Relaxed point defects in BaCa2O3 (P-3m1)

Each is one defect in a periodic cell, named by the atoms that it adds and removes. Nearby atoms may have rearranged, and its site needn't be the most stable one. Unless it was free, the lattice is the bulk crystal's, which may come from another functional.

O in place of one Ca atom (Ba9Ca17O28, charge -1, atomic moments summing to 0.9 μB), loosely relaxed in r2SCAN:
54
Lattice="-10.6388 0 0 -5.3194 -9.2134 0 -5.3194 3.0711 8.8393" pbc="T T T"
Ba -10.626 -6.145 0.016
Ba -8.835 -3.054 0.002
Ba -15.923 -9.154 0.144
Ba -7.038 -6.152 0.121
Ba -14.21 -6.17 0.232
O -7.455 -8.423 1.627
O -13.892 -8.32 1.617
O -5.314 -4.827 1.611
O -10.578 -8.163 1.749
O -3.493 -2.02 1.744
O -12.365 -5.081 1.759
O -8.837 -5.114 1.76
O -10.624 -2.033 1.756
O -7.067 -2.039 1.755
O -17.056 -7.888 2.457
Ca -12.39 -7.159 3.074
Ca -8.88 -7.108 3.135
Ca -14.172 -4.101 3.089
Ca -10.599 -4.083 3.099
Ca -7.058 -4.081 3.082
Ca -12.396 -1.113 3.131
Ca -8.804 -1.004 3.053
Ca -5.275 -0.995 3.06
O -15.921 -3.051 4.437
O -8.849 -3.046 4.444
O -14.139 0.02 4.444
O -7.056 0.019 4.431
O -10.606 -6.123 4.453
O -13.994 -6.032 4.506
O -12.378 -3.062 4.452
O -10.612 -0.186 4.503
O -7.254 -6 4.553
Ca -15.936 -5.162 5.593
Ca -12.334 1.101 5.607
Ca -8.858 1.074 5.614
Ca -12.351 -5.09 5.806
Ca -10.596 -2.093 5.846
Ca -14.155 -2.047 5.801
Ca -7.081 -2.044 5.794
Ca -5.295 1.048 5.803
Ca -8.871 -5.057 5.855
O -10.607 2.051 6.884
O -15.922 -1.009 7.112
O -8.838 -1.014 7.121
O -14.143 -4.062 7.159
O -10.621 -4.069 7.182
O -17.725 -4.037 7.167
O -12.389 -1.071 7.175
O -14.221 2.076 7.186
O -7.046 2.065 7.15
Ba -14.272 -6.196 8.606
Ba -17.65 -6.167 8.759
Ba -17.715 0.011 8.829
Ba -10.613 0.08 8.768

O in place of one Ca atom (Ba9Ca17O28, charge -3, atomic moments summing to 0.9 μB), loosely relaxed in r2SCAN:
54
Lattice="-10.6388 0 0 -5.3194 -9.2134 0 -5.3194 3.0711 8.8393" pbc="T T T"
Ba -10.601 -6.183 0.017
Ba -12.433 -3.087 0.025
Ba -8.817 -3.109 0.019
Ba -10.633 -0.035 0.112
Ba -14.245 -6.173 0.241
Ba -6.926 -6.243 0.371
O -13.756 -8.377 1.592
O -7.565 -8.367 1.652
O -5.342 -4.641 1.67
O -10.667 -8.167 1.777
O -15.747 -7.493 1.829
O -12.372 -5.09 1.788
O -8.895 -5.095 1.784
O -10.64 -2.086 1.785
O -7.126 -2.025 1.765
O -3.525 -2.045 1.758
Ca -12.422 -7.152 3.095
Ca -8.9 -7.168 3.103
Ca -14.206 -4.072 3.088
Ca -10.647 -4.072 3.122
Ca -7.093 -4.05 3.099
Ca -12.413 -0.963 3.07
Ca -8.894 -0.967 3.072
Ca -5.326 -1.011 3.059
O -10.65 -6.137 4.472
O -14.009 -6.016 4.519
O -7.275 -6.023 4.502
O -12.421 -3.056 4.469
O -8.868 -3.05 4.464
O -15.963 -3.037 4.469
O -10.647 -0.21 4.543
O -14.21 -0.002 4.466
O -7.084 0.002 4.453
Ca -15.963 -5.193 5.589
Ca -12.357 1.07 5.605
Ca -8.924 1.064 5.613
Ca -12.393 -5.083 5.846
Ca -8.891 -5.089 5.83
Ca -14.15 -2.063 5.827
Ca -7.118 -2.053 5.813
Ca -5.325 1.029 5.8
Ca -10.65 -2.081 5.855
O -10.645 2.06 6.858
O -15.965 -1.012 7.147
O -8.845 -1.024 7.147
O -14.181 2.022 7.131
O -7.099 2.02 7.127
O -17.738 -4.062 7.162
O -14.161 -4.06 7.176
O -10.627 -4.111 7.173
O -12.43 -1.05 7.168
Ba -10.634 0.058 8.723
Ba -12.316 3.01 8.709
Ba -8.924 3.018 8.723

Ba in place of one O atom (Ba10Ca18O26, charge +4), loosely relaxed in r2SCAN:
54
Lattice="-10.6388 0 0 -5.3194 -9.2134 0 -5.3194 3.0711 8.8393" pbc="T T T"
Ba -10.64 -6.098 0.03
Ba -12.369 -3.097 0.028
Ba -8.906 -3.094 0.03
Ba -5.321 -3.207 0.257
Ba -7.21 0.068 0.259
Ba -3.426 0.071 0.266
O -10.64 -8.152 1.696
O -7.127 -2.065 1.694
O -3.509 -2.069 1.695
O -14.195 -8.186 1.773
O -7.08 -8.185 1.775
O -12.439 -5.134 1.801
O -8.84 -5.135 1.801
O -5.32 -5.13 1.766
O -10.641 -2.019 1.802
Ca -15.957 -7.162 3.047
Ca -5.316 -1.022 3.02
Ca -12.366 -7.109 3.062
Ca -8.913 -7.111 3.059
Ca -14.114 -4.078 3.057
Ca -10.639 -4.097 3.131
Ca -7.165 -4.076 3.053
Ca -12.386 -1.091 3.06
Ca -8.891 -1.094 3.057
O -5.319 -2.919 4.289
O -6.959 -0.08 4.291
O -3.676 -0.078 4.295
O -10.637 -6.171 4.453
O -12.436 -3.058 4.453
O -8.843 -3.06 4.452
O -17.591 -6.221 4.627
O -14.324 -6.225 4.628
O -10.636 0.156 4.632
Ca -15.962 -4.547 5.601
Ca -12.899 0.739 5.604
Ca -8.371 0.731 5.601
Ca -12.434 -5.134 5.813
Ca -8.845 -5.134 5.815
Ca -14.19 -2.045 5.751
Ca -10.64 -2.028 5.814
Ca -7.088 -2.046 5.752
Ca -5.318 1.016 5.753
Ba -10.638 2.056 6.379
O -15.958 -1.029 7.028
O -17.651 -4.157 7.093
O -14.269 -4.163 7.092
O -12.402 -0.925 7.096
O -8.878 -0.927 7.095
O -14.093 2.003 7.093
O -7.188 2.005 7.091
O -10.64 -4.098 7.154
Ba -12.44 -3.057 8.79
Ba -8.84 -3.059 8.791
Ba -5.318 3.042 8.796

Ba in place of one O atom (Ba10Ca18O26, charge -2), loosely relaxed in r2SCAN:
54
Lattice="-10.6388 0 0 -5.3194 -9.2134 0 -5.3194 3.0711 8.8393" pbc="T T T"
Ba -5.317 -9.202 0.005
Ba -14.191 -6.146 0.008
Ba -7.089 -6.144 0.007
Ba -8.757 -9.151 0.16
Ba -12.524 -9.146 0.159
Ba -5.315 -3.204 0.16
O -12.411 -5.114 1.743
O -8.869 -5.114 1.742
O -10.639 -2.034 1.743
O -14.216 -8.17 1.903
O -7.062 -8.17 1.902
O -10.64 -8.114 1.855
O -5.319 -5.161 1.906
O -7.158 -2.077 1.863
O -3.48 -2.079 1.868
Ca -8.89 -7.118 3.049
Ca -10.639 -4.092 3.043
Ca -7.139 -4.096 3.05
Ca -12.388 -1.065 3.049
Ca -8.89 -1.067 3.049
Ca -5.318 -1.028 3.001
Ca -12.386 -7.116 3.05
Ca -14.139 -4.097 3.051
Ca -15.959 -7.162 3.151
O -10.639 -6.115 4.406
O -12.386 -3.085 4.405
O -8.89 -3.085 4.405
O -5.32 -2.997 4.371
O -7.019 -0.042 4.369
O -3.617 -0.039 4.37
O -17.732 -6.142 4.492
O -14.188 -6.146 4.498
O -10.637 0.02 4.522
Ca -15.958 -4.78 5.62
Ca -12.721 0.84 5.614
Ca -8.553 0.837 5.612
Ca -7.094 -2.058 5.75
Ca -12.417 -5.122 5.79
Ca -8.86 -5.123 5.793
Ca -14.183 -2.057 5.751
Ca -10.638 -2.046 5.789
Ca -5.319 1.026 5.751
O -17.746 -4.023 6.99
O -14.168 -4.022 6.989
O -12.472 -1.077 6.987
O -8.804 -1.076 6.987
O -14.241 2.011 6.993
Ba -10.642 2.029 7.046
O -7.036 2.012 6.992
O -10.638 -4.103 7.099
O -15.958 -1.026 7.067
Ba -15.958 -3.155 8.787
Ba -14.106 0.04 8.79
Ba -7.174 0.043 8.791

Ba in place of one O atom (Ba10Ca18O26, charge -1, atomic moments summing to 0.6 μB), loosely relaxed in r2SCAN:
54
Lattice="-10.6388 0 0 -5.3194 -9.2134 0 -5.3194 3.0711 8.8393" pbc="T T T"
Ba -15.955 -9.197 0.014
Ba -14.19 -6.155 0.005
Ba -7.096 -6.149 0.007
Ba -12.511 -9.141 0.167
Ba -5.306 -3.227 0.188
Ba -3.442 0.063 0.179
O -12.422 -5.109 1.743
O -8.862 -5.113 1.739
O -10.638 -8.111 1.843
O -7.157 -2.091 1.838
O -3.488 -2.084 1.816
O -10.642 -2.026 1.75
O -14.209 -8.167 1.896
O -7.082 -8.159 1.888
O -5.334 -5.14 1.9
Ca -12.385 -7.114 3.044
Ca -8.909 -7.111 3.04
Ca -12.391 -1.078 3.039
Ca -8.884 -1.068 3.04
Ca -5.327 -1.03 3.001
Ca -15.953 -7.161 3.139
Ca -14.127 -4.093 3.056
Ca -10.639 -4.091 3.052
Ca -7.153 -4.084 3.054
O -10.636 -6.119 4.409
O -12.395 -3.073 4.414
O -8.889 -3.079 4.411
O -5.315 -2.986 4.364
O -3.628 -0.052 4.351
O -7.013 -0.046 4.358
O -17.695 -6.164 4.547
O -14.194 -6.146 4.514
O -10.642 0.027 4.517
Ca -15.962 -4.754 5.608
Ca -12.75 0.83 5.581
Ca -8.538 0.832 5.595
Ca -5.322 1.021 5.745
Ca -12.407 -5.127 5.793
Ca -8.867 -5.121 5.794
Ca -14.184 -2.053 5.758
Ca -7.093 -2.051 5.752
Ca -10.633 -2.038 5.795
O -14.172 -4.056 7.008
O -17.752 -4.026 6.996
O -8.803 -1.051 7.008
O -12.449 -1.024 7.018
O -14.23 2.003 7
Ba -10.652 2.007 7.002
O -7.04 2.003 7.003
O -10.643 -4.102 7.112
O -15.942 -1.042 7.069
Ba -15.97 -3.151 8.795
Ba -14.138 0.039 8.802
Ba -7.12 0.021 8.79

Ca in place of one O atom (Ba9Ca19O26, charge +2), relaxed in r2SCAN:
54
Lattice="-10.6388 0 0 -5.3194 -9.2134 0 -5.3194 3.0711 8.8393" pbc="T T T"
Ba -14.196 -6.145 0.03
Ba -7.081 -6.144 0.03
Ba -12.416 -3.069 0.028
Ba -8.861 -3.068 0.027
Ba -7.097 -0.008 0.026
Ba -3.541 -0.008 0.026
Ba -10.639 -6.146 0.099
O -14.171 -8.185 1.78
O -10.638 -8.203 1.773
O -7.106 -8.185 1.783
O -12.422 -5.108 1.77
O -8.856 -5.109 1.77
O -5.32 -5.059 1.764
O -7.041 -2.08 1.764
O -3.598 -2.079 1.764
O -10.639 -2.046 1.783
Ca -10.638 0.013 2.341
Ca -12.4 -7.159 3.103
Ca -8.877 -7.158 3.104
Ca -14.203 -4.082 3.082
Ca -10.639 -4.111 3.102
Ca -7.074 -4.083 3.082
Ca -5.319 -1.048 3.08
Ca -15.959 -6.717 3.236
Ca -12.79 -1.244 3.223
Ca -8.486 -1.244 3.223
O -14.184 -6.077 4.449
O -10.639 -6.139 4.448
O -7.039 -0.034 4.449
O -3.599 -0.034 4.449
O -7.094 -6.078 4.451
O -15.958 -3.074 4.471
O -12.464 -3.101 4.45
O -8.813 -3.102 4.451
Ca -12.484 -5.08 5.709
Ca -8.794 -5.08 5.709
Ca -5.319 0.939 5.705
Ca -10.638 -2.108 5.798
Ca -12.457 1.043 5.804
Ca -8.823 1.043 5.805
Ca -15.958 -5.065 5.89
Ca -14.231 -2.075 5.886
Ca -7.046 -2.076 5.886
O -14.136 2.022 7.036
O -7.14 2.022 7.032
O -10.64 -4.044 7.054
O -12.429 -1.033 7.107
O -8.849 -1.033 7.106
O -10.638 2.06 7.105
O -17.737 -4.1 7.163
O -14.179 -4.1 7.163
O -15.959 -1.015 7.163
Ba -10.639 -6.16 8.268
Ba -10.639 -0.004 8.769

Ca in place of one O atom (Ba9Ca19O26, charge +4), loosely relaxed in r2SCAN:
54
Lattice="-10.6388 0 0 -5.3194 -9.2134 0 -5.3194 3.0711 8.8393" pbc="T T T"
Ba -10.644 -6.09 0.097
Ba -12.363 -3.101 0.091
Ba -8.916 -3.097 0.088
Ba -5.318 -3.146 0.174
Ba -7.159 0.038 0.182
Ba -3.474 0.037 0.182
O -14.17 -8.206 1.733
O -10.637 -8.173 1.72
O -7.111 -8.202 1.738
O -5.325 -5.095 1.724
O -7.112 -2.059 1.721
O -3.525 -2.059 1.721
O -12.443 -5.135 1.835
O -8.836 -5.136 1.834
O -10.639 -2.015 1.837
Ca -15.959 -7.163 2.872
Ca -12.376 -7.141 3.073
Ca -8.911 -7.14 3.075
Ca -14.145 -4.073 3.073
Ca -7.136 -4.068 3.072
Ca -12.413 -1.076 3.073
Ca -8.866 -1.072 3.072
Ca -5.318 -1.023 3.06
Ca -10.638 -4.099 3.164
O -5.321 -2.954 4.353
O -6.992 -0.06 4.356
O -3.641 -0.057 4.359
O -10.642 -6.176 4.468
O -12.438 -3.059 4.467
O -8.842 -3.057 4.466
O -17.563 -6.232 4.619
O -14.335 -6.231 4.6
O -10.632 0.192 4.632
Ca -15.94 -7.151 5.728
Ca -15.967 -4.559 5.728
Ca -12.877 0.748 5.728
Ca -8.392 0.732 5.728
Ca -12.426 -5.128 5.812
Ca -8.858 -5.128 5.804
Ca -14.193 -2.043 5.778
Ca -10.642 -2.043 5.809
Ca -7.086 -2.044 5.779
Ca -5.317 1.01 5.781
O -17.684 -4.13 7.118
O -14.246 -4.139 7.118
O -10.637 -4.099 7.141
O -15.958 -1.031 7.072
O -12.414 -0.966 7.123
O -8.866 -0.974 7.123
O -14.127 2.014 7.118
O -7.158 2.012 7.116
Ba -12.455 -3.055 8.78
Ba -8.826 -3.051 8.79
Ba -5.325 3.02 8.785

Ca in place of one O atom (Ba9Ca19O26, charge -2), loosely relaxed in r2SCAN:
54
Lattice="-10.6388 0 0 -5.3194 -9.2134 0 -5.3194 3.0711 8.8393" pbc="T T T"
Ba -12.452 -9.193 0.055
Ba -8.817 -9.186 0.054
Ba -5.321 -3.117 0.052
O -12.423 -5.121 1.745
O -8.853 -5.121 1.746
O -10.638 -2.019 1.748
O -10.639 -8.137 1.822
O -7.136 -2.068 1.832
O -3.503 -2.068 1.832
O -14.196 -8.18 1.857
O -7.079 -8.177 1.859
O -5.32 -5.136 1.855
Ca -12.384 -7.149 3.017
Ca -8.892 -7.149 3.017
Ca -14.163 -4.078 3.019
Ca -10.638 -4.091 3.019
Ca -7.113 -4.078 3.021
Ca -12.42 -1.052 3.016
Ca -8.857 -1.053 3.018
Ca -5.319 -1.027 2.978
Ca -15.957 -7.16 3.132
O -10.638 -6.122 4.38
O -12.392 -3.08 4.376
O -8.883 -3.079 4.377
O -5.319 -3.012 4.367
O -7.038 -0.03 4.363
O -3.599 -0.028 4.362
O -17.659 -6.185 4.567
O -14.254 -6.184 4.567
O -10.638 0.107 4.593
Ca -15.956 -4.812 5.644
Ca -12.689 0.858 5.642
Ca -8.586 0.859 5.639
Ca -14.18 -2.055 5.736
Ca -7.095 -2.055 5.736
Ca -5.318 1.026 5.736
Ca -12.413 -5.118 5.771
Ca -8.862 -5.119 5.771
Ca -10.638 -2.047 5.768
O -17.75 -4.024 6.975
O -14.162 -4.021 6.973
O -12.464 -1.082 6.974
O -8.812 -1.079 6.974
O -14.246 2.021 6.977
O -7.029 2.02 6.976
O -10.637 -4.101 7.07
O -15.956 -1.026 7.06
Ca -10.638 2.028 7.053
Ba -10.64 -6.129 8.835
Ba -15.956 -3.152 8.782
Ba -12.408 -3.08 8.837
Ba -8.87 -3.078 8.838
Ba -14.109 0.04 8.783
Ba -7.168 0.041 8.783

Ca in place of one O atom (Ba9Ca19O26, charge +3, atomic moments summing to 0.3 μB), loosely relaxed in r2SCAN:
54
Lattice="-10.6388 0 0 -5.3194 -9.2134 0 -5.3194 3.0711 8.8393" pbc="T T T"
Ba -14.181 -6.146 0.03
Ba -7.097 -6.146 0.03
Ba -12.409 -3.078 0.027
Ba -8.869 -3.079 0.027
Ba -7.089 0.002 0.027
Ba -3.549 0.003 0.028
Ba -10.639 -6.145 0.09
O -5.321 -5.035 1.745
O -7.018 -2.092 1.745
O -3.619 -2.09 1.745
O -14.199 -8.201 1.824
O -10.638 -8.209 1.767
O -7.077 -8.202 1.824
O -12.428 -5.106 1.766
O -8.85 -5.107 1.766
O -10.64 -2.016 1.83
Ca -10.638 0.01 2.451
Ca -12.388 -7.152 3.102
Ca -8.889 -7.153 3.101
Ca -14.203 -4.083 3.081
Ca -10.639 -4.124 3.1
Ca -7.075 -4.083 3.081
Ca -5.319 -1.047 3.08
Ca -15.959 -6.669 3.176
Ca -12.834 -1.27 3.166
Ca -8.443 -1.271 3.166
O -17.728 -6.109 4.444
O -14.189 -6.108 4.444
O -10.638 -6.14 4.445
O -12.443 -3.082 4.446
O -8.835 -3.083 4.446
O -14.21 -0.024 4.444
O -7.066 -0.024 4.443
O -15.958 -3.075 4.462
Ca -12.476 -5.084 5.71
Ca -8.802 -5.084 5.711
Ca -5.319 0.947 5.707
Ca -10.639 -2.167 5.831
Ca -12.51 1.077 5.833
Ca -8.767 1.077 5.833
Ca -15.958 -5.065 5.879
Ca -14.231 -2.076 5.876
Ca -7.046 -2.076 5.875
O -10.639 -4.067 7.065
O -12.41 -1.022 7.076
O -8.867 -1.022 7.074
O -14.158 2.032 7.058
O -10.638 2.036 7.069
O -7.118 2.033 7.056
O -17.745 -4.105 7.158
O -14.172 -4.106 7.158
O -15.958 -1.007 7.157
Ba -10.639 -6.15 8.34
Ba -10.639 -0.004 8.754

Ca in place of one O atom (Ba9Ca19O26, charge -1, atomic moments summing to 0.5 μB), loosely relaxed in r2SCAN:
54
Lattice="-10.6388 0 0 -5.3194 -9.2134 0 -5.3194 3.0711 8.8393" pbc="T T T"
Ba -12.437 -9.191 0.042
Ba -8.83 -9.191 0.045
Ba -5.316 -3.175 0.082
O -12.425 -5.114 1.745
O -8.854 -5.115 1.743
O -10.639 -8.131 1.798
O -7.139 -2.08 1.81
O -3.501 -2.079 1.807
O -10.638 -2.007 1.762
O -14.176 -8.185 1.857
O -7.103 -8.183 1.854
O -5.32 -5.114 1.869
Ca -12.371 -7.147 3.011
Ca -8.907 -7.146 3.009
Ca -14.15 -4.073 3.03
Ca -10.638 -4.083 3.048
Ca -7.126 -4.072 3.028
Ca -12.426 -1.061 3.009
Ca -8.849 -1.059 3.012
Ca -5.321 -1.033 2.976
Ca -15.958 -7.162 3.147
O -7.017 -0.038 4.346
O -3.62 -0.039 4.341
O -10.637 -6.129 4.381
O -12.402 -3.066 4.387
O -8.875 -3.068 4.387
O -5.319 -2.995 4.361
O -17.64 -6.192 4.614
O -14.271 -6.19 4.61
O -10.638 0.152 4.657
Ca -15.957 -4.775 5.627
Ca -12.745 0.848 5.6
Ca -8.534 0.849 5.604
Ca -14.185 -2.051 5.745
Ca -7.091 -2.05 5.743
Ca -5.318 1.025 5.737
Ca -12.409 -5.119 5.775
Ca -8.865 -5.118 5.778
Ca -10.636 -2.034 5.778
Ca -10.643 1.954 6.911
O -17.752 -4.023 6.989
O -14.16 -4.029 6.992
O -12.458 -1.042 6.999
O -8.812 -1.047 6.997
O -14.24 2.012 6.989
O -7.03 2.013 6.987
O -10.639 -4.098 7.064
O -15.953 -1.037 7.058
Ba -10.637 -6.109 8.834
Ba -15.961 -3.15 8.774
Ba -12.399 -3.097 8.832
Ba -8.881 -3.101 8.827
Ba -14.145 0.043 8.785
Ba -7.127 0.043 8.782
